Relaxed structures from a DFT study of interstitial Fe at the Frank partial of interstitial type in Si (Fd-3m)

They can include metastable forms and reference structures, such as a clean host or a free molecule. Learned potentials proposed many of the starting structures, and made any amorphous part.

The defect in the dipole's cell (FeSi624, net moment 2 μB), relaxed in r2SCAN:
625
Lattice="20.0514 -20.3168 -0.0005 20.2121 20.3168 -0.0013 0 0 15.3992" pbc="T T T"
Si 25.359 -12.397 0.019
Si 18.647 -9.761 0.018
Si 14.136 -9.135 0.003
Si 20.893 -9.019 0.038
Si 14.14 -6.751 0.042
Si 25.579 6.775 0.038
Si 18.8 9.02 0.037
Si 25.585 9.171 0
Si 21.049 9.768 0.016
Si 14.332 12.404 0.02
Si 25.372 -10.054 0.057
Si 27.657 -9.527 0.1
Si 27.649 -7.147 0.115
Si 20.91 -6.672 0.077
Si 29.914 -6.566 0.126
Si 23.185 -5.995 0.097
Si 16.374 -5.889 0.066
Si 23.219 -3.627 0.135
Si 16.383 -3.511 0.117
Si 11.797 -2.808 0.119
Si 18.66 -2.736 0.126
Si 28.015 2.625 0.097
Si 21.047 2.747 0.125
Si 23.331 3.518 0.113
Si 16.456 3.605 0.138
Si 23.342 5.901 0.063
Si 16.499 5.981 0.098
Si 9.779 6.56 0.13
Si 18.779 6.668 0.076
Si 12.043 7.142 0.117
Si 12.038 9.523 0.1
Si 14.321 10.059 0.057
Si 29.924 -4.171 0.166
Si 25.497 -2.942 0.16
Si 18.71 -0.364 0.189
Si 20.986 0.375 0.188
Si 14.168 2.896 0.166
Si 9.76 4.163 0.176
Si 25.468 -0.543 0.27
Si 14.174 0.475 0.278
Si 11.913 -0.293 0.425
Si 27.715 0.185 0.399
Si 8.295 -1.337 1.472
Si 6.007 -1.135 1.598
Si 33.691 1.176 1.628
Si 31.409 1.409 1.578
Si 35.822 -1.933 1.744
Si 33.711 -1.09 1.681
Si 5.949 1.126 1.655
Si 3.839 1.955 1.741
Si 37.802 1.983 1.736
Si 22.079 18.348 1.733
Si 19.737 -19.146 1.752
Si 17.568 -15.992 1.841
Si 6.381 -4.764 1.84
Si 8.5 -3.631 1.84
Si 33.34 4.814 1.847
Si 22.126 16.006 1.835
Si 19.931 19.159 1.752
Si 24.12 -16.063 1.87
Si 19.762 -15.203 1.857
Si 26.444 -13.254 1.944
Si 13.103 -13.182 1.879
Si 19.757 -12.872 1.899
Si 15.281 -12.214 1.892
Si 21.991 -12.147 1.92
Si 15.28 -9.86 1.928
Si 10.812 -9.559 1.894
Si 17.507 -9.012 1.948
Si 10.854 -7.183 1.889
Si 33.321 -4.725 1.896
Si 35.615 -4.237 1.87
Si 31.225 3.72 1.869
Si 6.364 4.737 1.898
Si 26.75 6.003 1.945
Si 28.836 7.244 1.905
Si 22.199 9.026 1.943
Si 28.883 9.619 1.898
Si 24.427 9.883 1.921
Si 17.702 12.157 1.917
Si 24.431 12.242 1.885
Si 19.937 12.883 1.896
Si 26.61 13.228 1.865
Si 13.247 13.264 1.944
Si 19.931 15.215 1.853
Si 28.741 -10.444 2.029
Si 22.01 -9.813 1.96
Si 24.285 -9.189 1.984
Si 30.997 -7.497 2.037
Si 24.302 -6.828 2.019
Si 17.518 -6.652 1.988
Si 26.583 -6.214 2.045
Si 12.977 -6.023 1.972
Si 19.779 -5.883 2.006
Si 12.965 -3.588 2.035
Si 19.809 -3.519 2.048
Si 15.226 -2.733 2.049
Si 24.507 2.731 2.03
Si 19.891 3.527 2.044
Si 26.801 3.538 1.968
Si 19.923 5.891 2.004
Si 13.111 6.207 2.045
Si 22.188 6.663 1.982
Si 15.391 6.828 2.019
Si 8.696 7.494 2.04
Si 15.41 9.192 1.984
Si 17.685 9.82 1.959
Si 10.956 10.441 2.029
Si 26.614 -3.811 2.078
Si 28.895 -3.173 2.132
Si 22.095 -2.795 2.064
Si 22.12 -0.417 2.121
Si 17.57 0.423 2.122
Si 17.601 2.799 2.065
Si 10.794 3.156 2.135
Si 13.073 3.8 2.081
Si 15.303 -0.338 2.175
Si 24.386 0.333 2.166
Si 28.799 -0.745 2.4
Si 10.874 0.719 2.425
Si 8.822 -0.067 3.334
Si 30.828 0.072 3.363
Si 5.028 -1.925 3.545
Si 32.518 -1.577 3.6
Si 2.872 -1.159 3.649
Si 7.148 1.596 3.576
Si 34.665 1.957 3.575
Si 20.751 -18.343 3.683
Si 36.832 -1.138 3.668
Si 2.837 1.154 3.665
Si 36.813 1.176 3.66
Si 18.918 18.355 3.682
Si 20.835 -16.002 3.778
Si 23.051 -15.265 3.798
Si 16.482 -15.22 3.774
Si 23.081 -12.952 3.842
Si 16.441 -12.898 3.813
Si 18.652 -12.095 3.829
Si 11.958 -10.22 3.82
Si 9.704 -6.532 3.804
Si 5.177 -4.214 3.756
Si 9.723 -4.143 3.789
Si 32.24 -3.869 3.819
Si 7.448 3.88 3.819
Si 29.962 4.185 3.795
Si 34.528 4.246 3.766
Si 29.994 6.573 3.809
Si 32.128 7.735 3.8
Si 25.588 9.165 3.843
Si 27.735 10.264 3.822
Si 21.05 12.109 3.824
Si 27.78 12.626 3.798
Si 23.262 12.917 3.806
Si 16.612 12.962 3.84
Si 23.222 15.24 3.765
Si 16.637 15.277 3.796
Si 18.854 16.012 3.775
Si 25.36 -12.396 3.87
Si 25.373 -10.053 3.907
Si 18.653 -9.755 3.869
Si 14.119 -9.156 3.855
Si 20.9 -9.01 3.889
Si 14.133 -6.766 3.893
Si 20.922 -6.659 3.927
Si 23.2 -5.974 3.947
Si 16.367 -5.896 3.917
Si 23.338 3.518 3.948
Si 23.345 5.901 3.906
Si 16.499 5.981 3.947
Si 18.78 6.669 3.925
Si 25.586 6.764 3.87
Si 18.8 9.02 3.886
Si 21.05 9.767 3.865
Si 14.322 10.058 3.907
Si 14.333 12.403 3.869
Si 27.658 -9.526 3.951
Si 27.652 -7.145 3.966
Si 29.917 -6.566 3.979
Si 29.931 -4.172 4.022
Si 23.241 -3.599 3.985
Si 16.38 -3.516 3.967
Si 25.527 -2.893 4.011
Si 11.797 -2.808 3.97
Si 18.657 -2.738 3.976
Si 18.708 -0.366 4.04
Si 20.983 0.374 4.037
Si 21.051 2.747 3.969
Si 27.906 2.815 3.957
Si 14.169 2.895 4.015
Si 16.456 3.605 3.987
Si 9.76 4.163 4.025
Si 9.78 6.559 3.98
Si 12.044 7.141 3.967
Si 12.039 9.523 3.95
Si 25.52 -0.471 4.119
Si 14.174 0.475 4.128
Si 11.912 -0.293 4.275
Si 27.785 0.293 4.258
Si 8.293 -1.336 5.322
Si 31.376 1.359 5.336
Si 6.005 -1.134 5.448
Si 33.727 -1.107 5.525
Si 5.946 1.127 5.506
Si 33.666 1.155 5.462
Si 19.746 -19.148 5.608
Si 35.835 -1.942 5.595
Si 3.834 1.954 5.592
Si 37.815 1.984 5.595
Si 22.079 18.347 5.584
Si 19.931 19.157 5.604
Si 24.122 -16.064 5.719
Si 17.57 -15.992 5.692
Si 19.764 -15.202 5.708
Si 13.085 -13.199 5.72
Si 19.76 -12.871 5.749
Si 15.269 -12.226 5.739
Si 10.808 -9.565 5.742
Si 10.853 -7.187 5.738
Si 6.38 -4.762 5.691
Si 33.325 -4.728 5.747
Si 35.62 -4.243 5.72
Si 8.499 -3.631 5.69
Si 31.19 3.659 5.69
Si 6.366 4.737 5.747
Si 33.31 4.792 5.692
Si 28.84 7.224 5.738
Si 28.886 9.602 5.742
Si 24.431 12.239 5.733
Si 19.938 12.882 5.746
Si 26.609 13.229 5.717
Si 19.931 15.214 5.704
Si 22.126 16.005 5.685
Si 26.445 -13.254 5.793
Si 21.994 -12.145 5.77
Si 15.275 -9.869 5.776
Si 22.012 -9.81 5.81
Si 24.287 -9.185 5.834
Si 17.503 -9.015 5.796
Si 17.518 -6.654 5.837
Si 12.975 -6.026 5.821
Si 26.728 6.04 5.814
Si 22.19 6.662 5.829
Si 22.199 9.025 5.792
Si 15.411 9.192 5.834
Si 17.686 9.819 5.809
Si 24.429 9.878 5.767
Si 17.703 12.156 5.768
Si 13.249 13.262 5.794
Si 28.742 -10.444 5.879
Si 31 -7.498 5.888
Si 24.307 -6.822 5.868
Si 26.587 -6.206 5.893
Si 19.78 -5.882 5.855
Si 26.621 -3.798 5.926
Si 12.964 -3.59 5.885
Si 19.811 -3.518 5.896
Si 22.098 -2.79 5.913
Si 15.225 -2.734 5.899
Si 24.477 2.743 5.892
Si 17.602 2.799 5.913
Si 19.894 3.528 5.892
Si 26.739 3.6 5.874
Si 13.074 3.8 5.931
Si 19.925 5.892 5.852
Si 13.112 6.207 5.895
Si 15.392 6.828 5.87
Si 8.697 7.494 5.89
Si 10.957 10.44 5.879
Si 28.899 -3.156 5.978
Si 22.124 -0.413 5.967
Si 15.302 -0.338 6.025
Si 24.391 0.347 6.016
Si 17.569 0.423 5.971
Si 10.795 3.156 5.985
Si 28.813 -0.717 6.262
Si 10.875 0.719 6.274
Si 8.822 -0.066 7.183
Si 30.851 0.085 7.194
Si 5.026 -1.923 7.396
Si 32.525 -1.579 7.443
Si 7.149 1.597 7.425
Si 34.642 1.945 7.411
Si 20.75 -18.344 7.541
Si 2.869 -1.159 7.5
Si 36.832 -1.14 7.521
Si 2.836 1.154 7.519
Si 36.797 1.174 7.504
Si 18.918 18.355 7.535
Si 20.841 -16.002 7.625
Si 23.055 -15.264 7.646
Si 16.471 -15.224 7.619
Si 5.175 -4.211 7.606
Si 9.723 -4.145 7.638
Si 29.97 4.173 7.639
Si 34.513 4.237 7.605
Si 29.992 6.564 7.649
Si 32.125 7.729 7.645
Si 27.781 12.62 7.645
Si 23.222 15.237 7.615
Si 16.638 15.274 7.648
Si 18.854 16.012 7.625
Si 23.083 -12.951 7.691
Si 16.435 -12.903 7.659
Si 25.361 -12.395 7.719
Si 18.648 -12.097 7.676
Si 11.956 -10.225 7.667
Si 18.651 -9.757 7.717
Si 14.117 -9.16 7.703
Si 20.899 -9.01 7.737
Si 14.133 -6.768 7.741
Si 9.704 -6.534 7.652
Si 32.242 -3.868 7.669
Si 7.447 3.88 7.669
Si 25.57 6.781 7.737
Si 18.801 9.02 7.737
Si 25.583 9.175 7.7
Si 21.051 9.766 7.715
Si 27.739 10.255 7.667
Si 21.05 12.108 7.675
Si 14.333 12.402 7.721
Si 23.263 12.914 7.656
Si 16.612 12.96 7.691
Si 25.374 -10.052 7.756
Si 27.659 -9.524 7.799
Si 27.653 -7.142 7.814
Si 20.921 -6.66 7.776
Si 29.916 -6.561 7.825
Si 23.2 -5.973 7.796
Si 16.367 -5.897 7.766
Si 23.24 -3.598 7.834
Si 16.38 -3.517 7.816
Si 11.796 -2.808 7.819
Si 18.658 -2.738 7.825
Si 21.043 2.749 7.824
Si 27.901 2.823 7.813
Si 23.324 3.526 7.813
Si 16.458 3.605 7.837
Si 23.336 5.907 7.763
Si 16.501 5.981 7.797
Si 9.78 6.559 7.83
Si 18.782 6.668 7.776
Si 12.044 7.14 7.817
Si 12.04 9.521 7.799
Si 14.323 10.058 7.757
Si 29.932 -4.165 7.867
Si 25.526 -2.89 7.859
Si 18.708 -0.366 7.887
Si 20.984 0.376 7.885
Si 14.17 2.896 7.865
Si 9.76 4.163 7.875
Si 25.514 -0.468 7.968
Si 14.173 0.475 7.978
Si 11.912 -0.293 8.124
Si 27.772 0.301 8.106
Si 8.294 -1.336 9.17
Si 31.374 1.364 9.175
Si 6.007 -1.134 9.297
Si 33.661 1.157 9.316
Si 35.828 -1.94 9.447
Si 33.718 -1.105 9.377
Si 5.95 1.127 9.356
Si 3.84 1.955 9.442
Si 37.79 1.98 9.447
Si 22.077 18.347 9.436
Si 19.728 -19.148 9.46
Si 17.574 -15.994 9.531
Si 6.38 -4.761 9.538
Si 8.499 -3.63 9.538
Si 31.192 3.661 9.543
Si 33.312 4.793 9.538
Si 22.126 16.005 9.535
Si 19.928 19.157 9.457
Si 24.121 -16.063 9.57
Si 19.766 -15.204 9.551
Si 26.445 -13.255 9.643
Si 13.086 -13.199 9.565
Si 19.759 -12.872 9.596
Si 15.269 -12.225 9.586
Si 21.992 -12.146 9.618
Si 15.275 -9.869 9.624
Si 10.808 -9.567 9.589
Si 17.503 -9.016 9.645
Si 10.853 -7.188 9.586
Si 33.323 -4.726 9.599
Si 35.618 -4.242 9.57
Si 6.365 4.737 9.597
Si 28.843 7.216 9.584
Si 22.198 9.026 9.645
Si 28.887 9.597 9.589
Si 24.427 9.881 9.625
Si 17.703 12.156 9.62
Si 24.43 12.241 9.586
Si 19.938 12.882 9.597
Si 26.607 13.231 9.562
Si 13.248 13.263 9.645
Si 19.931 15.214 9.555
Si 28.741 -10.445 9.727
Si 22.011 -9.811 9.659
Si 24.286 -9.187 9.682
Si 30.999 -7.5 9.733
Si 24.304 -6.824 9.717
Si 17.517 -6.655 9.686
Si 26.584 -6.209 9.741
Si 12.975 -6.027 9.669
Si 19.779 -5.883 9.704
Si 12.964 -3.591 9.733
Si 19.809 -3.519 9.745
Si 15.225 -2.734 9.748
Si 24.477 2.743 9.747
Si 19.892 3.527 9.747
Si 26.741 3.601 9.735
Si 19.924 5.891 9.706
Si 26.728 6.04 9.667
Si 13.112 6.207 9.745
Si 22.189 6.663 9.688
Si 15.392 6.828 9.719
Si 8.697 7.493 9.739
Si 15.411 9.192 9.684
Si 17.686 9.82 9.66
Si 10.956 10.439 9.726
Si 26.616 -3.803 9.774
Si 28.894 -3.161 9.823
Si 22.096 -2.791 9.762
Si 22.119 -0.414 9.816
Si 17.569 0.423 9.82
Si 17.601 2.799 9.765
Si 10.795 3.156 9.835
Si 13.074 3.8 9.781
Si 15.303 -0.339 9.874
Si 24.383 0.346 9.865
Si 28.793 -0.722 10.098
Si 10.875 0.719 10.124
Si 8.824 -0.068 11.033
Si 30.825 0.085 11.022
Si 5.029 -1.925 11.245
Si 32.506 -1.571 11.294
Si 2.873 -1.159 11.349
Si 7.151 1.597 11.275
Si 34.614 1.946 11.278
Si 20.751 -18.344 11.383
Si 36.823 -1.14 11.374
Si 2.838 1.153 11.365
Si 36.775 1.173 11.364
Si 34.539 4.242 11.437
Si 18.912 18.356 11.387
Si 20.834 -16.002 11.475
Si 23.05 -15.266 11.497
Si 16.49 -15.222 11.459
Si 23.08 -12.953 11.54
Si 16.44 -12.901 11.504
Si 18.651 -12.097 11.524
Si 11.958 -10.221 11.514
Si 9.704 -6.531 11.499
Si 5.177 -4.213 11.456
Si 9.724 -4.142 11.486
Si 32.235 -3.865 11.52
Si 7.448 3.88 11.519
Si 29.976 4.168 11.501
Si 30 6.564 11.495
Si 32.129 7.733 11.491
Si 27.734 10.266 11.506
Si 21.05 12.109 11.525
Si 27.78 12.627 11.489
Si 23.262 12.917 11.507
Si 16.611 12.963 11.542
Si 23.222 15.24 11.465
Si 16.635 15.278 11.5
Si 18.853 16.013 11.476
Si 25.359 -12.398 11.568
Si 25.371 -10.056 11.605
Si 18.652 -9.757 11.565
Si 27.656 -9.529 11.648
Si 14.119 -9.158 11.551
Si 20.899 -9.012 11.586
Si 14.133 -6.766 11.59
Si 20.919 -6.662 11.625
Si 23.197 -5.978 11.645
Si 16.367 -5.896 11.615
Si 23.342 5.902 11.618
Si 16.499 5.981 11.648
Si 18.78 6.669 11.627
Si 25.582 6.77 11.6
Si 18.8 9.02 11.588
Si 25.586 9.169 11.554
Si 12.039 9.523 11.649
Si 21.049 9.768 11.567
Si 14.322 10.059 11.607
Si 14.332 12.404 11.571
Si 27.648 -7.149 11.662
Si 29.914 -6.571 11.67
Si 29.926 -4.18 11.709
Si 23.235 -3.603 11.683
Si 16.379 -3.517 11.665
Si 25.52 -2.901 11.708
Si 11.797 -2.807 11.668
Si 18.657 -2.739 11.674
Si 18.707 -0.366 11.737
Si 20.982 0.374 11.736
Si 21.047 2.747 11.677
Si 27.903 2.814 11.675
Si 14.169 2.896 11.715
Si 23.332 3.519 11.673
Si 16.456 3.605 11.687
Si 9.76 4.163 11.725
Si 9.78 6.56 11.679
Si 12.044 7.141 11.666
Si 25.498 -0.479 11.815
Si 14.174 0.475 11.827
Si 27.75 0.285 11.943
Si 11.913 -0.293 11.974
Si 8.296 -1.337 13.021
Si 31.291 1.369 13.018
Si 6.008 -1.135 13.147
Si 33.692 -1.087 13.231
Si 5.949 1.126 13.205
Si 33.598 1.178 13.183
Si 19.738 -19.147 13.304
Si 35.807 -1.928 13.299
Si 3.839 1.955 13.29
Si 37.803 1.982 13.287
Si 22.079 18.348 13.284
Si 19.931 19.158 13.304
Si 24.12 -16.063 13.419
Si 17.566 -15.993 13.386
Si 19.76 -15.205 13.405
Si 13.102 -13.186 13.406
Si 19.756 -12.874 13.447
Si 15.281 -12.218 13.434
Si 10.81 -9.558 13.436
Si 10.853 -7.182 13.434
Si 6.382 -4.764 13.39
Si 33.319 -4.723 13.448
Si 35.612 -4.234 13.419
Si 8.5 -3.632 13.389
Si 31.255 3.709 13.381
Si 6.364 4.737 13.447
Si 33.365 4.806 13.374
Si 28.83 7.245 13.406
Si 28.879 9.62 13.428
Si 24.431 12.242 13.435
Si 19.937 12.883 13.447
Si 26.611 13.227 13.414
Si 19.931 15.215 13.404
Si 22.126 16.006 13.385
Si 26.444 -13.254 13.493
Si 21.989 -12.15 13.468
Si 15.28 -9.862 13.472
Si 22.006 -9.816 13.509
Si 24.281 -9.195 13.532
Si 17.507 -9.013 13.494
Si 17.518 -6.653 13.535
Si 12.977 -6.023 13.518
Si 26.743 6.012 13.53
Si 22.188 6.663 13.536
Si 22.199 9.026 13.494
Si 15.41 9.192 13.534
Si 17.685 9.82 13.51
Si 24.427 9.883 13.473
Si 17.702 12.157 13.469
Si 13.245 13.265 13.495
Si 28.74 -10.444 13.578
Si 30.996 -7.497 13.585
Si 24.295 -6.836 13.567
Si 26.574 -6.226 13.59
Si 19.779 -5.884 13.554
Si 26.599 -3.829 13.622
Si 12.965 -3.588 13.583
Si 19.808 -3.52 13.595
Si 22.094 -2.796 13.612
Si 15.226 -2.733 13.598
Si 24.497 2.733 13.604
Si 17.601 2.799 13.615
Si 19.891 3.527 13.596
Si 26.781 3.554 13.628
Si 13.073 3.8 13.631
Si 19.923 5.891 13.555
Si 13.111 6.207 13.595
Si 15.391 6.828 13.569
Si 8.696 7.494 13.589
Si 10.955 10.441 13.577
Si 28.876 -3.201 13.661
Si 22.118 -0.418 13.667
Si 15.304 -0.338 13.725
Si 24.383 0.333 13.722
Si 17.57 0.423 13.671
Si 10.794 3.156 13.684
Si 28.747 -0.788 13.909
Si 10.875 0.719 13.974
Si 30.745 0.008 14.849
Si 8.823 -0.067 14.883
Si 5.029 -1.925 15.094
Si 7.15 1.596 15.125
Si 34.633 1.955 15.106
Si 20.753 -18.343 15.232
Si 32.501 -1.563 15.159
Si 2.874 -1.159 15.198
Si 36.826 -1.137 15.217
Si 2.839 1.154 15.214
Si 36.789 1.177 15.199
Fe 30.364 2.324 15.187
Si 18.914 18.357 15.232
Si 20.834 -16.001 15.326
Si 23.051 -15.265 15.347
Si 16.48 -15.222 15.32
Si 5.177 -4.214 15.305
Si 9.725 -4.145 15.337
Si 34.526 4.245 15.309
Si 30.027 6.781 15.341
Si 32.195 7.798 15.345
Si 27.782 12.621 15.344
Si 23.223 15.24 15.315
Si 16.634 15.281 15.346
Si 18.852 16.014 15.324
Si 23.08 -12.952 15.39
Si 16.436 -12.901 15.359
Si 18.647 -12.1 15.376
Si 11.977 -10.174 15.365
Si 9.705 -6.534 15.352
Si 32.234 -3.862 15.369
Si 7.447 3.88 15.369
Si 30.087 4.478 15.374
Si 27.738 10.257 15.365
Si 21.05 12.109 15.374
Si 23.263 12.917 15.356
Si 16.61 12.965 15.39
